Relaxed structures: Ti4NbGa3

Films of Ti4NbGa3 were cut with (100) or (101) faces. Each has the bulk's composition, and bare surfaces. Indices refer to the conventional cell of the ordered crystal (I4/mcm). The in-plane lattice was held at the bulk's, and all atoms relaxed.

The (100) surface of Ti4NbGa3 (I4/mcm), 10.1 Å film, spin-polarized, relaxed in r2SCAN:
32
Lattice="10.202 0 0 0 5.0434 0 0 0 22.5522" pbc="T T F"
Ti 5.829 0 6.682
Ti 4.373 2.522 6.682
Ga 8.353 0 7.091
Ga 1.849 2.522 7.091
Ti 2.895 0 7.836
Ti 7.307 2.522 7.836
Nb 0 1.261 8.624
Nb 0 3.783 8.624
Ga 5.101 1.261 8.876
Ga 5.101 3.783 8.876
Ti 7.365 0 9.582
Ti 2.837 2.522 9.582
Ga 1.697 0 10.34
Ga 8.505 2.522 10.34
Ti 4.306 0 11.116
Ti 5.896 2.522 11.116
Ti 9.407 0 11.436
Ti 0.795 2.522 11.436
Ga 6.798 0 12.213
Ga 3.404 2.522 12.213
Ti 2.264 0 12.97
Ti 7.938 2.522 12.97
Ga 0 1.261 13.676
Ga 0 3.783 13.676
Nb 5.101 1.261 13.928
Nb 5.101 3.783 13.928
Ti 7.996 0 14.716
Ti 2.206 2.522 14.716
Ga 3.252 0 15.461
Ga 6.95 2.522 15.461
Ti 0.728 0 15.87
Ti 9.474 2.522 15.87

The (100) surface of Ti4NbGa3 (I4/mcm), 10.1 Å film, spin-polarized, relaxed in PBEsol:
32
Lattice="10.1126 0 0 0 4.9918 0 0 0 22.5522" pbc="T T F"
Ti 5.808 0 6.788
Ti 4.305 2.496 6.788
Ga 8.342 0 7.077
Ga 1.77 2.496 7.077
Ti 2.88 0 7.823
Ti 7.233 2.496 7.823
Nb 0 1.248 8.726
Nb 0 3.744 8.726
Ga 5.056 1.248 8.929
Ga 5.056 3.744 8.929
Ti 7.309 0 9.524
Ti 2.804 2.496 9.524
Ga 1.727 0 10.367
Ga 8.386 2.496 10.367
Ti 4.283 0 11.144
Ti 5.83 2.496 11.144
Ti 9.339 0 11.408
Ti 0.774 2.496 11.408
Ga 6.783 0 12.186
Ga 3.33 2.496 12.186
Ti 2.252 0 13.029
Ti 7.86 2.496 13.029
Ga 0 1.248 13.623
Ga 0 3.744 13.623
Nb 5.056 1.248 13.826
Nb 5.056 3.744 13.826
Ti 7.936 0 14.729
Ti 2.176 2.496 14.729
Ga 3.286 0 15.475
Ga 6.826 2.496 15.475
Ti 0.752 0 15.764
Ti 9.361 2.496 15.764

The (101) surface of Ti4NbGa3 (I4/mcm), 11.2 Å film, spin-polarized, relaxed in r2SCAN:
40
Lattice="7.6419 -0.0011 0 -0.831 7.5966 0 0 0 23.5095" pbc="T T F"
Ti 1.041 2.116 6.775
Ga 3.402 6.06 7.021
Ga -0.346 7.165 7.084
Ti 5.657 0.754 7.273
Nb 3.749 3.48 7.272
Ti 1.026 4.847 7.515
Ga 6.497 3.314 7.58
Ti 2.904 0.51 8.096
Ti 5.626 5.642 8.568
Ga 1.989 2.801 9.228
Ti 7.473 1.177 9.3
Nb 4.655 2.693 9.458
Ga 0.4 6.494 9.481
Ti 2.86 5.29 9.658
Ga 4.242 7.587 9.898
Ti -0.176 3.956 10.265
Ti 2.654 0.657 10.996
Ga 5.079 4.6 11.369
Ti 6.427 6.908 11.611
Nb 5.49 1.947 11.755
Ga 1.229 5.719 11.755
Ti 2.677 3.419 11.899
Ga 0.529 1.829 12.14
Ti 3.683 6.585 12.514
Ti -0.371 4.132 13.244
Ga 3.59 1.321 13.612
Ti 0.625 7.295 13.852
Ga 2.089 4.98 14.028
Nb 6.322 1.199 14.052
Ti 4.508 3.836 14.209
Ga 5.888 6.157 14.282
Ti 1.505 2.486 14.941
Ti 3.511 6.818 15.413
Ga 6.739 3.097 15.929
Ti 0.384 5.423 15.994
Nb 7.202 0.383 16.238
Ti 4.285 1.985 16.237
Ga 2.837 4.31 16.425
Ga 2.163 0.319 16.488
Ti 5.31 5.14 16.734
